Relaxed structures from a DFT study of interstitial C at the Σ9 (114)[1-10] symmetric tilt grain boundary in bcc Mo; one C atom per 0.21 nm² of boundary, pulled along its normal at 0 K with the lateral lattice held, 36-site bicrystal 4.5 Å across at its narrowest with boundaries 14 Å apart

They can include metastable forms, forms that only their symmetry keeps from distorting, and reference structures, such as a clean host or a free molecule. Many lattices were held, and may come from another functional. Learned potentials proposed many of the starting structures, and made any amorphous part.

A periodic cell (2 C and 36 Mo atoms), relaxed in r2SCAN with the lattice held, which leaves a compressive stress of 4.5 GPa along z:
38
Lattice="4.4621 0 0 -2.2311 4.7328 0 0 0 27.332" pbc="T T T"
Mo 1.111 1.119 0.11
C 3.343 1.309 0.109
Mo 1.111 3.853 0.108
Mo -1.119 3.101 1.448
Mo 3.341 0.546 2.222
Mo 1.111 2.606 2.897
Mo 1.111 0.022 3.611
Mo 3.342 2.107 4.374
Mo 1.111 4.206 5.101
Mo 1.112 1.574 5.838
Mo -1.119 3.685 6.551
Mo 3.342 1.049 7.332
Mo 1.111 3.16 8.045
Mo 1.112 0.528 8.783
Mo -1.119 2.628 9.509
Mo 1.112 4.713 10.273
Mo 1.112 2.129 10.986
Mo -1.118 4.188 11.662
Mo 3.342 1.634 12.435
Mo 1.111 0.881 13.775
C -1.12 3.426 13.775
Mo 1.111 3.615 13.775
Mo 3.342 1.634 15.114
Mo -1.118 4.188 15.888
Mo 1.112 2.128 16.563
Mo 1.112 4.713 17.277
Mo -1.12 2.628 18.041
Mo 1.112 0.528 18.767
Mo 1.111 3.16 19.504
Mo 3.342 1.049 20.217
Mo -1.12 3.685 20.998
Mo 1.111 1.574 21.711
Mo 1.111 4.206 22.449
Mo 3.342 2.106 23.175
Mo 1.111 0.021 23.939
Mo 1.11 2.606 24.652
Mo 3.341 0.546 25.328
Mo -1.119 3.1 26.101

A periodic cell (2 C and 36 Mo atoms), relaxed in r2SCAN with the lattice held, which leaves a tensile stress of 8.0 GPa along z:
38
Lattice="4.4621 0 0 -2.2311 4.7328 0 0 0 28.152" pbc="T T T"
Mo 1.109 1.108 0.106
C 3.339 1.284 0.111
Mo 1.108 3.834 0.112
Mo -1.122 3.062 1.489
Mo 3.34 0.514 2.287
Mo 1.109 2.585 2.998
Mo -1.12 4.729 3.734
Mo 3.342 2.084 4.509
Mo 1.111 4.193 5.256
Mo 1.112 1.562 6.019
Mo -1.118 3.679 6.748
Mo 3.343 1.049 7.552
Mo 1.113 3.166 8.281
Mo 1.113 0.535 9.044
Mo -1.117 2.644 9.791
Mo 1.114 4.732 10.566
Mo 1.115 2.142 11.303
Mo -1.116 4.215 12.013
Mo 3.346 1.666 12.811
Mo 1.116 0.894 14.188
C -1.115 3.445 14.189
Mo 1.115 3.621 14.193
Mo 3.346 1.665 15.565
Mo -1.116 4.214 16.363
Mo 1.115 2.143 17.073
Mo 1.114 4.732 17.81
Mo -1.118 2.644 18.585
Mo 1.113 0.535 19.333
Mo 1.112 3.165 20.095
Mo 3.343 1.049 20.824
Mo -1.119 3.679 21.628
Mo 1.112 1.563 22.357
Mo 1.111 4.193 23.12
Mo 3.341 2.084 23.867
Mo -1.121 4.729 24.642
Mo 1.109 2.586 25.379
Mo 3.34 0.514 26.089
Mo -1.122 3.063 26.887

A periodic cell (2 C and 36 Mo atoms), relaxed in r2SCAN with the lattice held, which leaves a tensile stress of 17.9 GPa along z:
38
Lattice="4.4621 0 0 -2.2311 4.7328 0 0 0 28.9719" pbc="T T T"
Mo 1.112 1.099 0.114
C 3.343 1.259 0.113
Mo 1.112 3.815 0.113
Mo -1.119 3.023 1.527
Mo 3.343 0.482 2.353
Mo 1.112 2.564 3.094
Mo -1.118 4.707 3.858
Mo 3.344 2.067 4.644
Mo 1.113 4.186 5.411
Mo 1.114 1.56 6.198
Mo -1.116 3.683 6.944
Mo 3.345 1.057 7.768
Mo 1.115 3.18 8.513
Mo 1.116 0.554 9.301
Mo -1.115 2.673 10.068
Mo 3.347 0.033 10.854
Mo 1.117 2.176 11.617
Mo -1.114 4.258 12.359
Mo 3.348 1.717 13.185
Mo 1.118 0.925 14.599
C -1.113 3.481 14.6
Mo 1.117 3.641 14.604
Mo 3.349 1.716 16.013
Mo -1.114 4.258 16.839
Mo 1.117 2.175 17.58
Mo 3.347 0.033 18.343
Mo -1.115 2.672 19.13
Mo 1.116 0.553 19.897
Mo 1.115 3.179 20.685
Mo 3.345 1.057 21.43
Mo -1.116 3.682 22.254
Mo 1.114 1.559 23
Mo 1.113 4.185 23.787
Mo 3.344 2.066 24.554
Mo -1.118 4.706 25.34
Mo 1.112 2.564 26.104
Mo 3.343 0.481 26.845
Mo -1.119 3.023 27.671

A periodic cell (2 C and 36 Mo atoms), relaxed in r2SCAN with the lattice held, which leaves a tensile stress of 25.5 GPa along z:
38
Lattice="4.4621 0 0 -2.2311 4.7328 0 0 0 29.7919" pbc="T T T"
Mo 1.115 1.074 0.116
C 3.347 1.219 0.114
Mo 1.116 3.781 0.114
Mo -1.116 2.966 1.563
Mo 3.346 0.433 2.421
Mo 1.116 2.527 3.19
Mo -1.115 4.673 3.981
Mo 3.347 2.041 4.782
Mo 1.115 4.172 5.569
Mo 1.116 1.552 6.379
Mo -1.114 3.682 7.141
Mo 3.346 1.06 7.982
Mo 1.116 3.19 8.744
Mo 1.116 0.57 9.554
Mo -1.115 2.699 10.341
Mo 3.347 0.068 11.141
Mo 1.116 2.214 11.932
Mo -1.114 4.308 12.702
Mo 3.348 1.776 13.561
Mo 1.116 0.961 15.009
C -1.115 3.523 15.009
Mo 1.116 3.667 15.009
Mo 3.348 1.776 16.458
Mo -1.114 4.309 17.317
Mo 1.117 2.214 18.086
Mo 3.347 0.068 18.877
Mo -1.115 2.7 19.678
Mo 1.116 0.57 20.464
Mo 1.116 3.19 21.275
Mo 3.346 1.06 22.036
Mo -1.115 3.682 22.878
Mo 1.116 1.552 23.64
Mo 1.116 4.172 24.45
Mo 3.346 2.041 25.237
Mo -1.115 4.674 26.037
Mo 1.116 2.527 26.828
Mo 3.346 0.433 27.598
Mo -1.116 2.966 28.457

A periodic cell (2 C and 36 Mo atoms), relaxed in r2SCAN with the lattice held, which leaves a tensile stress of 31.3 GPa along z:
38
Lattice="4.4621 0 0 -2.2311 4.7328 0 0 0 30.6119" pbc="T T T"
Mo 1.121 1.037 0.116
C 3.352 1.168 0.115
Mo 1.122 3.738 0.116
Mo -1.111 2.9 1.596
Mo 3.351 0.375 2.494
Mo 1.12 2.482 3.286
Mo -1.11 4.635 4.105
Mo 3.351 2.011 4.925
Mo 1.12 4.152 5.728
Mo 1.12 1.54 6.56
Mo -1.11 3.678 7.339
Mo 3.35 1.06 8.197
Mo 1.119 3.199 8.977
Mo 1.12 0.586 9.808
Mo -1.111 2.728 10.612
Mo 3.35 0.103 11.432
Mo 1.119 2.256 12.25
Mo -1.112 4.363 13.043
Mo 3.35 1.838 13.941
Mo 1.117 1 15.421
C -1.113 3.571 15.419
Mo 1.118 3.701 15.417
Mo 3.351 1.839 16.901
Mo -1.112 4.363 17.799
Mo 1.119 2.257 18.593
Mo 3.35 0.103 19.411
Mo -1.111 2.728 20.231
Mo 1.12 0.586 21.034
Mo 1.119 3.199 21.866
Mo 3.35 1.06 22.645
Mo -1.11 3.678 23.503
Mo 1.12 1.54 24.283
Mo 1.12 4.152 25.114
Mo 3.351 2.011 25.918
Mo -1.11 4.635 26.737
Mo 1.12 2.482 27.556
Mo 3.351 0.374 28.349
Mo -1.111 2.9 29.248

A periodic cell (2 C and 36 Mo atoms), relaxed in r2SCAN with the lattice held, which leaves a tensile stress of 35.3 GPa along z:
38
Lattice="4.4621 0 0 -2.2311 4.7328 0 0 0 31.4318" pbc="T T T"
Mo 1.118 0.992 0.113
C 3.349 1.111 0.113
Mo 1.119 3.688 0.115
Mo -1.114 2.831 1.62
Mo 3.349 0.312 2.562
Mo 1.117 2.429 3.374
Mo -1.112 4.592 4.216
Mo 3.349 1.975 5.061
Mo 1.119 4.13 5.881
Mo 1.119 1.525 6.734
Mo -1.111 3.676 7.534
Mo 3.348 1.064 8.412
Mo 1.118 3.215 9.211
Mo 1.119 0.61 10.065
Mo -1.111 2.765 10.884
Mo 3.35 0.147 11.73
Mo 1.12 2.31 12.571
Mo -1.111 4.427 13.382
Mo 3.351 1.908 14.325
Mo 1.119 1.049 15.831
C -1.111 3.627 15.833
Mo 1.12 3.747 15.834
Mo 3.351 1.907 17.334
Mo -1.111 4.427 18.28
Mo 1.121 2.308 19.09
Mo 3.351 0.147 19.932
Mo -1.111 2.763 20.777
Mo 1.12 0.609 21.598
Mo 1.119 3.213 22.45
Mo 3.349 1.062 23.25
Mo -1.111 3.674 24.127
Mo 1.119 1.524 24.928
Mo 1.119 4.128 25.78
Mo 3.349 1.973 26.6
Mo -1.112 4.591 27.445
Mo 1.118 2.429 28.287
Mo 3.349 0.31 29.098
Mo -1.113 2.831 30.042

A periodic cell (2 C and 36 Mo atoms), relaxed in r2SCAN with the lattice held, which leaves a tensile stress of 37.8 GPa along z:
38
Lattice="4.4621 0 0 -2.2311 4.7328 0 0 0 32.2518" pbc="T T T"
Mo 1.118 0.944 0.105
C 3.35 1.052 0.093
Mo 1.12 3.637 0.124
Mo -1.112 2.76 1.65
Mo 3.35 0.248 2.646
Mo 1.118 2.374 3.468
Mo -1.112 4.548 4.323
Mo 3.35 1.931 5.208
Mo 1.12 4.1 6.04
Mo 1.121 1.503 6.915
Mo -1.11 3.668 7.733
Mo 3.351 1.061 8.637
Mo 1.122 3.226 9.454
Mo 1.123 0.628 10.329
Mo -1.108 2.797 11.163
Mo 3.354 0.182 12.044
Mo 1.124 2.356 12.899
Mo -1.108 4.484 13.725
Mo 3.354 1.969 14.73
Mo 1.123 1.096 16.249
C -1.107 3.679 16.242
Mo 1.124 3.786 16.245
Mo 3.354 1.97 17.77
Mo -1.109 4.484 18.771
Mo 1.123 2.356 19.594
Mo 3.353 0.183 20.451
Mo -1.109 2.798 21.331
Mo 1.122 0.63 22.164
Mo 1.121 3.228 23.039
Mo 3.351 1.064 23.858
Mo -1.11 3.67 24.76
Mo 1.12 1.506 25.579
Mo 1.12 4.103 26.452
Mo 3.35 1.936 27.287
Mo -1.112 4.55 28.168
Mo 1.119 2.377 29.023
Mo 3.35 0.245 29.848
Mo -1.112 2.764 30.86

A periodic cell (2 C and 36 Mo atoms), relaxed in r2SCAN with the lattice held, which leaves a tensile stress of 38.3 GPa along z:
38
Lattice="4.4621 0 0 -2.2311 4.7328 0 0 0 32.4568" pbc="T T T"
Mo 1.121 0.942 0.103
C 3.354 1.046 0.101
Mo 1.124 3.63 0.119
Mo -1.107 2.75 1.635
Mo 3.355 0.234 2.67
Mo 1.123 2.371 3.491
Mo -1.108 4.544 4.349
Mo 3.355 1.928 5.242
Mo 1.124 4.1 6.08
Mo 1.125 1.504 6.957
Mo -1.104 3.671 7.779
Mo 3.356 1.066 8.688
Mo 1.126 3.233 9.511
Mo 1.127 0.637 10.389
Mo -1.104 2.808 11.225
Mo 3.359 0.193 12.118
Mo 1.129 2.367 12.977
Mo -1.103 4.501 13.801
Mo 3.359 1.987 14.827
Mo 1.127 1.108 16.35
C -1.103 3.693 16.351
Mo 1.13 3.797 16.351
Mo 3.358 1.986 17.872
Mo -1.103 4.5 18.896
Mo 1.128 2.368 19.722
Mo 3.358 0.192 20.58
Mo -1.104 2.808 21.472
Mo 1.127 0.637 22.307
Mo 1.126 3.234 23.187
Mo 3.356 1.067 24.009
Mo -1.104 3.673 24.917
Mo 1.126 1.506 25.739
Mo 1.125 4.102 26.618
Mo 3.355 1.932 27.454
Mo -1.108 4.547 28.345
Mo 1.122 2.371 29.202
Mo 3.355 0.24 30.031
Mo -1.107 2.755 31.048

A periodic cell (2 C and 36 Mo atoms), relaxed in PBEsol with the lattice held, which leaves a compressive stress of 4.6 GPa along z:
38
Lattice="4.4291 0 0 -2.2146 4.6978 0 0 0 27.1301" pbc="T T T"
Mo 1.109 1.1 0.102
C 3.325 1.302 0.101
Mo 1.11 3.822 0.1
Mo -1.105 3.081 1.431
Mo 3.322 0.542 2.197
Mo 1.108 2.578 2.864
Mo 1.108 0.013 3.583
Mo 3.323 2.087 4.334
Mo 1.108 4.172 5.055
Mo 1.108 1.557 5.788
Mo -1.107 3.653 6.497
Mo 3.322 1.038 7.268
Mo 1.108 3.134 7.977
Mo 1.108 0.518 8.71
Mo -1.107 2.603 9.431
Mo 1.107 4.678 10.182
Mo 1.107 2.113 10.901
Mo -1.107 4.15 11.569
Mo 3.32 1.611 12.335
Mo 1.105 0.871 13.665
C -1.11 3.391 13.665
Mo 1.105 3.593 13.667
Mo 3.32 1.611 14.996
Mo -1.107 4.151 15.762
Mo 1.107 2.115 16.429
Mo 1.106 4.68 17.149
Mo -1.108 2.605 17.899
Mo 1.107 0.52 18.62
Mo 1.106 3.136 19.353
Mo 3.321 1.04 20.062
Mo -1.108 3.655 20.833
Mo 1.107 1.559 21.542
Mo 1.107 4.174 22.275
Mo 3.322 2.089 22.996
Mo 1.108 0.015 23.747
Mo 1.108 2.58 24.466
Mo 3.322 0.543 25.134
Mo -1.105 3.082 25.9

A periodic cell (2 C and 36 Mo atoms), relaxed in PBEsol with the lattice held, which leaves a tensile stress of 8.1 GPa along z:
38
Lattice="4.4291 0 0 -2.2146 4.6978 0 0 0 27.944" pbc="T T T"
Mo 1.098 1.093 0.107
C 3.313 1.284 0.104
Mo 1.098 3.81 0.103
Mo -1.116 3.052 1.469
Mo 3.312 0.517 2.259
Mo 1.098 2.565 2.963
Mo -1.115 4.692 3.706
Mo 3.314 2.072 4.466
Mo 1.099 4.165 5.209
Mo 1.1 1.553 5.967
Mo -1.114 3.653 6.693
Mo 3.315 1.044 7.485
Mo 1.1 3.144 8.211
Mo 1.101 0.531 8.97
Mo -1.114 2.625 9.713
Mo 3.316 0.005 10.472
Mo 1.102 2.131 11.215
Mo -1.112 4.18 11.92
Mo 3.316 1.644 12.709
Mo 1.102 0.887 14.075
C -1.113 3.412 14.076
Mo 1.102 3.604 14.078
Mo 3.315 1.644 15.441
Mo -1.112 4.18 16.231
Mo 1.102 2.131 16.935
Mo 3.315 0.004 17.678
Mo -1.114 2.625 18.438
Mo 1.1 0.531 19.181
Mo 1.099 3.144 19.939
Mo 3.314 1.044 20.665
Mo -1.115 3.653 21.457
Mo 1.099 1.552 22.183
Mo 1.099 4.165 22.942
Mo 3.313 2.071 23.685
Mo -1.116 4.692 24.444
Mo 1.097 2.565 25.187
Mo 3.311 0.517 25.892
Mo -1.116 3.052 26.681

A periodic cell (2 C and 36 Mo atoms), relaxed in PBEsol with the lattice held, which leaves a tensile stress of 18.2 GPa along z:
38
Lattice="4.4291 0 0 -2.2146 4.6978 0 0 0 28.7579" pbc="T T T"
Mo 1.098 1.076 0.115
C 3.311 1.254 0.11
Mo 1.097 3.786 0.109
Mo -1.117 3.008 1.51
Mo 3.311 0.477 2.326
Mo 1.097 2.537 3.064
Mo -1.116 4.662 3.834
Mo 3.313 2.047 4.604
Mo 1.099 4.149 5.366
Mo 1.1 1.541 6.15
Mo -1.114 3.646 6.893
Mo 3.315 1.041 7.703
Mo 1.101 3.147 8.446
Mo 1.102 0.539 9.23
Mo -1.112 2.641 9.992
Mo 3.317 0.025 10.762
Mo 1.103 2.15 11.532
Mo -1.111 4.21 12.27
Mo 3.318 1.679 13.086
Mo 1.103 0.902 14.488
C -1.111 3.433 14.486
Mo 1.103 3.611 14.48
Mo 3.318 1.68 15.888
Mo -1.111 4.21 16.704
Mo 1.104 2.15 17.444
Mo 3.317 0.025 18.213
Mo -1.112 2.641 18.983
Mo 1.102 0.539 19.745
Mo 1.101 3.147 20.529
Mo 3.315 1.041 21.271
Mo -1.114 3.646 22.082
Mo 1.1 1.54 22.825
Mo 1.099 4.149 23.609
Mo 3.313 2.046 24.371
Mo -1.116 4.662 25.141
Mo 1.097 2.538 25.91
Mo 3.311 0.477 26.65
Mo -1.117 3.007 27.466

A periodic cell (2 C and 36 Mo atoms), relaxed in PBEsol with the lattice held, which leaves a tensile stress of 25.9 GPa along z:
38
Lattice="4.4291 0 0 -2.2146 4.6978 0 0 0 29.5718" pbc="T T T"
Mo 1.096 1.05 0.115
C 3.31 1.216 0.11
Mo 1.096 3.755 0.108
Mo -1.119 2.954 1.542
Mo 3.31 0.429 2.39
Mo 1.096 2.502 3.159
Mo -1.117 4.63 3.957
Mo 3.311 2.02 4.74
Mo 1.097 4.132 5.52
Mo 1.098 1.529 6.328
Mo -1.116 3.641 7.087
Mo 3.312 1.04 7.915
Mo 1.099 3.152 8.674
Mo 1.1 0.549 9.482
Mo -1.114 2.66 10.262
Mo 3.314 0.05 11.045
Mo 1.101 2.178 11.842
Mo -1.113 4.25 12.612
Mo 3.316 1.727 13.46
Mo 1.101 0.924 14.894
C -1.113 3.463 14.894
Mo 1.101 3.629 14.895
Mo 3.316 1.726 16.327
Mo -1.113 4.25 17.176
Mo 1.101 2.177 17.946
Mo 3.315 0.049 18.743
Mo -1.114 2.659 19.526
Mo 1.1 0.547 20.306
Mo 1.099 3.15 21.114
Mo 3.313 1.038 21.873
Mo -1.115 3.64 22.701
Mo 1.098 1.527 23.46
Mo 1.097 4.13 24.268
Mo 3.312 2.019 25.048
Mo -1.117 4.629 25.831
Mo 1.096 2.502 26.627
Mo 3.311 0.429 27.398
Mo -1.118 2.952 28.247

A periodic cell (2 C and 36 Mo atoms), relaxed in PBEsol with the lattice held, which leaves a tensile stress of 31.8 GPa along z:
38
Lattice="4.4291 0 0 -2.2146 4.6978 0 0 0 30.3857" pbc="T T T"
Mo 1.1 1.022 0.105
C 3.315 1.177 0.107
Mo 1.1 3.724 0.109
Mo -1.115 2.897 1.57
Mo 3.314 0.38 2.458
Mo 1.1 2.467 3.258
Mo -1.114 4.6 4.079
Mo 3.315 1.996 4.881
Mo 1.1 4.117 5.677
Mo 1.101 1.521 6.507
Mo -1.113 3.64 7.284
Mo 3.315 1.042 8.128
Mo 1.101 3.162 8.904
Mo 1.102 0.566 9.734
Mo -1.112 2.686 10.531
Mo 3.316 0.083 11.331
Mo 1.103 2.215 12.154
Mo -1.112 4.303 12.952
Mo 3.317 1.785 13.84
Mo 1.103 0.959 15.302
C -1.111 3.505 15.302
Mo 1.103 3.66 15.301
Mo 3.318 1.784 16.764
Mo -1.112 4.302 17.652
Mo 1.103 2.215 18.452
Mo 3.316 0.082 19.273
Mo -1.112 2.686 20.074
Mo 1.102 0.566 20.87
Mo 1.101 3.162 21.7
Mo 3.315 1.042 22.477
Mo -1.113 3.64 23.321
Mo 1.101 1.521 24.097
Mo 1.1 4.117 24.927
Mo 3.314 1.996 25.723
Mo -1.114 4.6 26.524
Mo 1.1 2.467 27.346
Mo 3.314 0.38 28.144
Mo -1.114 2.898 29.032

A periodic cell (2 C and 36 Mo atoms), relaxed in PBEsol with the lattice held, which leaves a tensile stress of 36.0 GPa along z:
38
Lattice="4.4291 0 0 -2.2146 4.6978 0 0 0 31.1996" pbc="T T T"
Mo 1.102 0.985 0.113
C 3.317 1.131 0.112
Mo 1.102 3.686 0.107
Mo -1.112 2.839 1.591
Mo 3.316 0.325 2.527
Mo 1.101 2.425 3.35
Mo -1.113 4.566 4.191
Mo 3.316 1.967 5.018
Mo 1.102 4.097 5.827
Mo 1.102 1.508 6.681
Mo -1.111 3.637 7.475
Mo 3.316 1.043 8.338
Mo 1.102 3.172 9.133
Mo 1.103 0.582 9.986
Mo -1.112 2.713 10.795
Mo 3.317 0.113 11.622
Mo 1.103 2.254 12.464
Mo -1.112 4.354 13.285
Mo 3.317 1.841 14.223
Mo 1.101 0.993 15.706
C -1.113 3.548 15.709
Mo 1.102 3.693 15.709
Mo 3.317 1.84 17.191
Mo -1.112 4.354 18.128
Mo 1.103 2.254 18.95
Mo 3.317 0.112 19.792
Mo -1.112 2.711 20.619
Mo 1.102 0.581 21.429
Mo 1.102 3.17 22.281
Mo 3.316 1.041 23.077
Mo -1.111 3.635 23.938
Mo 1.102 1.506 24.733
Mo 1.102 4.096 25.586
Mo 3.316 1.965 26.396
Mo -1.113 4.565 27.223
Mo 1.101 2.424 28.064
Mo 3.317 0.324 28.885
Mo -1.112 2.837 29.823

A periodic cell (2 C and 36 Mo atoms), relaxed in PBEsol with the lattice held, which leaves a tensile stress of 38.6 GPa along z:
38
Lattice="4.4291 0 0 -2.2146 4.6978 0 0 0 32.0135" pbc="T T T"
Mo 1.099 0.946 0.113
C 3.315 1.084 0.112
Mo 1.101 3.646 0.11
Mo -1.114 2.78 1.607
Mo 3.314 0.269 2.604
Mo 1.099 2.381 3.443
Mo -1.115 4.531 4.297
Mo 3.314 1.934 5.159
Mo 1.1 4.075 5.98
Mo 1.1 1.491 6.855
Mo -1.113 3.632 7.669
Mo 3.314 1.044 8.554
Mo 1.101 3.184 9.369
Mo 1.101 0.6 10.243
Mo -1.113 2.741 11.066
Mo 3.316 0.144 11.927
Mo 1.102 2.293 12.781
Mo -1.113 4.408 13.618
Mo 3.315 1.896 14.623
Mo 1.101 1.028 16.116
C -1.113 3.591 16.12
Mo 1.102 3.729 16.119
Mo 3.316 1.894 17.615
Mo -1.113 4.405 18.61
Mo 1.102 2.294 19.451
Mo 3.317 0.143 20.304
Mo -1.113 2.741 21.165
Mo 1.102 0.599 21.986
Mo 1.102 3.184 22.863
Mo 3.315 1.043 23.676
Mo -1.112 3.631 24.563
Mo 1.101 1.491 25.377
Mo 1.101 4.074 26.251
Mo 3.315 1.934 27.073
Mo -1.114 4.531 27.935
Mo 1.1 2.38 28.786
Mo 3.315 0.268 29.628
Mo -1.114 2.778 30.628

A periodic cell (2 C and 36 Mo atoms), relaxed in PBEsol with the lattice held, which leaves a tensile stress of 39.0 GPa along z:
38
Lattice="4.4291 0 0 -2.2146 4.6978 0 0 0 32.217" pbc="T T T"
Mo 1.107 0.95 0.095
C 3.322 1.085 0.086
Mo 1.108 3.649 0.11
Mo -1.107 2.773 1.606
Mo 3.322 0.264 2.631
Mo 1.107 2.383 3.467
Mo -1.107 4.533 4.323
Mo 3.322 1.935 5.196
Mo 1.107 4.079 6.022
Mo 1.107 1.498 6.899
Mo -1.106 3.64 7.718
Mo 3.321 1.053 8.609
Mo 1.108 3.195 9.428
Mo 1.108 0.613 10.304
Mo -1.106 2.758 11.13
Mo 3.323 0.16 12.004
Mo 1.109 2.309 12.86
Mo -1.107 4.43 13.694
Mo 3.322 1.92 14.726
Mo 1.107 1.041 16.217
Mo 1.108 3.74 16.242
C -1.107 3.606 16.253
Mo 3.321 1.908 17.721
Mo -1.108 4.421 18.735
Mo 1.108 2.306 19.583
Mo 3.321 0.152 20.436
Mo -1.107 2.75 21.306
Mo 1.107 0.608 22.129
Mo 1.107 3.191 23.009
Mo 3.32 1.049 23.828
Mo -1.108 3.637 24.717
Mo 1.106 1.496 25.536
Mo 1.106 4.079 26.414
Mo 3.32 1.937 27.239
Mo -1.109 4.535 28.109
Mo 1.106 2.382 28.961
Mo 3.32 0.267 29.808
Mo -1.108 2.78 30.826

A periodic cell (2 C and 36 Mo atoms), relaxed in RPBE with the lattice held, which leaves a compressive stress of 4.1 GPa along z:
38
Lattice="4.4933 0 0 -2.2466 4.7659 0 0 0 27.5231" pbc="T T T"
Mo 1.122 1.121 0.111
C 3.369 1.312 0.106
Mo 1.122 3.878 0.104
Mo -1.124 3.116 1.452
Mo 3.367 0.547 2.23
Mo 1.121 2.616 2.913
Mo 1.121 0.014 3.635
Mo 3.368 2.116 4.402
Mo 1.121 4.23 5.131
Mo 1.121 1.578 5.876
Mo -1.125 3.704 6.593
Mo 3.368 1.05 7.379
Mo 1.121 3.177 8.096
Mo 1.121 0.525 8.841
Mo -1.125 2.639 9.57
Mo 1.121 4.74 10.336
Mo 1.122 2.139 11.058
Mo -1.124 4.207 11.741
Mo 3.367 1.639 12.519
Mo 1.121 0.875 13.866
C -1.126 3.441 13.867
Mo 1.121 3.632 13.87
Mo 3.367 1.638 15.214
Mo -1.124 4.207 15.992
Mo 1.122 2.138 16.675
Mo 1.121 4.74 17.397
Mo -1.125 2.638 18.163
Mo 1.121 0.524 18.892
Mo 1.121 3.176 19.637
Mo 3.368 1.05 20.354
Mo -1.125 3.703 21.14
Mo 1.121 1.577 21.857
Mo 1.121 4.229 22.602
Mo 3.368 2.114 23.331
Mo 1.121 0.013 24.098
Mo 1.121 2.615 24.819
Mo 3.367 0.547 25.503
Mo -1.124 3.115 26.281

A periodic cell (2 C and 36 Mo atoms), relaxed in RPBE with the lattice held, which leaves a tensile stress of 7.2 GPa along z:
38
Lattice="4.4933 0 0 -2.2466 4.7659 0 0 0 28.3488" pbc="T T T"
Mo 1.117 1.116 0.102
C 3.363 1.293 0.108
Mo 1.116 3.865 0.109
Mo -1.129 3.083 1.492
Mo 3.363 0.519 2.295
Mo 1.117 2.599 3.015
Mo -1.129 4.758 3.761
Mo 3.365 2.096 4.537
Mo 1.118 4.219 5.287
Mo 1.119 1.569 6.058
Mo -1.127 3.7 6.792
Mo 3.366 1.052 7.6
Mo 1.119 3.183 8.333
Mo 1.12 0.534 9.104
Mo -1.127 2.657 9.855
Mo 1.12 4.761 10.631
Mo 1.121 2.154 11.377
Mo -1.125 4.234 12.097
Mo 3.367 1.67 12.899
Mo 1.121 0.888 14.283
C -1.126 3.46 14.283
Mo 1.12 3.638 14.283
Mo 3.367 1.67 15.666
Mo -1.126 4.235 16.469
Mo 1.121 2.155 17.189
Mo 1.119 4.762 17.935
Mo -1.127 2.658 18.711
Mo 1.119 0.535 19.461
Mo 1.118 3.184 20.232
Mo 3.365 1.053 20.966
Mo -1.128 3.701 21.774
Mo 1.118 1.571 22.508
Mo 1.118 4.22 23.278
Mo 3.364 2.097 24.029
Mo -1.129 4.759 24.806
Mo 1.116 2.6 25.552
Mo 3.363 0.52 26.271
Mo -1.129 3.084 27.073

A periodic cell (2 C and 36 Mo atoms), relaxed in RPBE with the lattice held, which leaves a tensile stress of 16.2 GPa along z:
38
Lattice="4.4933 0 0 -2.2466 4.7659 0 0 0 29.1745" pbc="T T T"
Mo 1.118 1.102 0.105
C 3.365 1.265 0.108
Mo 1.118 3.843 0.109
Mo -1.128 3.039 1.528
Mo 3.365 0.482 2.358
Mo 1.118 2.572 3.114
Mo -1.127 4.731 3.885
Mo 3.366 2.073 4.672
Mo 1.12 4.206 5.442
Mo 1.121 1.56 6.239
Mo -1.125 3.697 6.989
Mo 3.368 1.054 7.816
Mo 1.122 3.191 8.566
Mo 1.124 0.544 9.364
Mo -1.123 2.677 10.133
Mo 3.371 0.019 10.92
Mo 1.125 2.178 11.692
Mo -1.121 4.269 12.447
Mo 3.373 1.711 13.277
Mo 1.127 0.907 14.697
C -1.119 3.485 14.697
Mo 1.127 3.648 14.699
Mo 3.374 1.711 16.115
Mo -1.119 4.269 16.946
Mo 1.127 2.178 17.701
Mo 3.372 0.02 18.473
Mo -1.121 2.677 19.259
Mo 1.126 0.544 20.03
Mo 1.125 3.19 20.827
Mo 3.37 1.053 21.577
Mo -1.123 3.696 22.403
Mo 1.123 1.559 23.154
Mo 1.122 4.205 23.951
Mo 3.368 2.073 24.721
Mo -1.125 4.73 25.507
Mo 1.12 2.572 26.28
Mo 3.366 0.481 27.033
Mo -1.127 3.039 27.864

A periodic cell (2 C and 36 Mo atoms), relaxed in RPBE with the lattice held, which leaves a tensile stress of 23.0 GPa along z:
38
Lattice="4.4933 0 0 -2.2466 4.7659 0 0 0 30.0002" pbc="T T T"
Mo 1.119 1.083 0.112
C 3.366 1.232 0.112
Mo 1.119 3.817 0.112
Mo -1.128 2.989 1.564
Mo 3.366 0.439 2.428
Mo 1.119 2.541 3.215
Mo -1.126 4.704 4.013
Mo 3.366 2.053 4.815
Mo 1.12 4.195 5.602
Mo 1.12 1.554 6.424
Mo -1.125 3.698 7.19
Mo 3.367 1.058 8.035
Mo 1.121 3.202 8.801
Mo 1.122 0.561 9.622
Mo -1.125 2.703 10.41
Mo 3.368 0.052 11.211
Mo 1.123 2.214 12.01
Mo -1.124 4.317 12.797
Mo 3.369 1.767 13.661
Mo 1.123 0.938 15.113
C -1.124 3.523 15.114
Mo 1.122 3.673 15.116
Mo 3.369 1.766 16.564
Mo -1.124 4.316 17.429
Mo 1.122 2.213 18.214
Mo 3.368 0.051 19.013
Mo -1.125 2.702 19.814
Mo 1.122 0.559 20.602
Mo 1.121 3.2 21.424
Mo 3.367 1.056 22.19
Mo -1.125 3.697 23.035
Mo 1.12 1.553 23.801
Mo 1.12 4.194 24.622
Mo 3.366 2.052 25.41
Mo -1.127 4.703 26.211
Mo 1.119 2.541 27.01
Mo 3.365 0.438 27.796
Mo -1.128 2.988 28.661
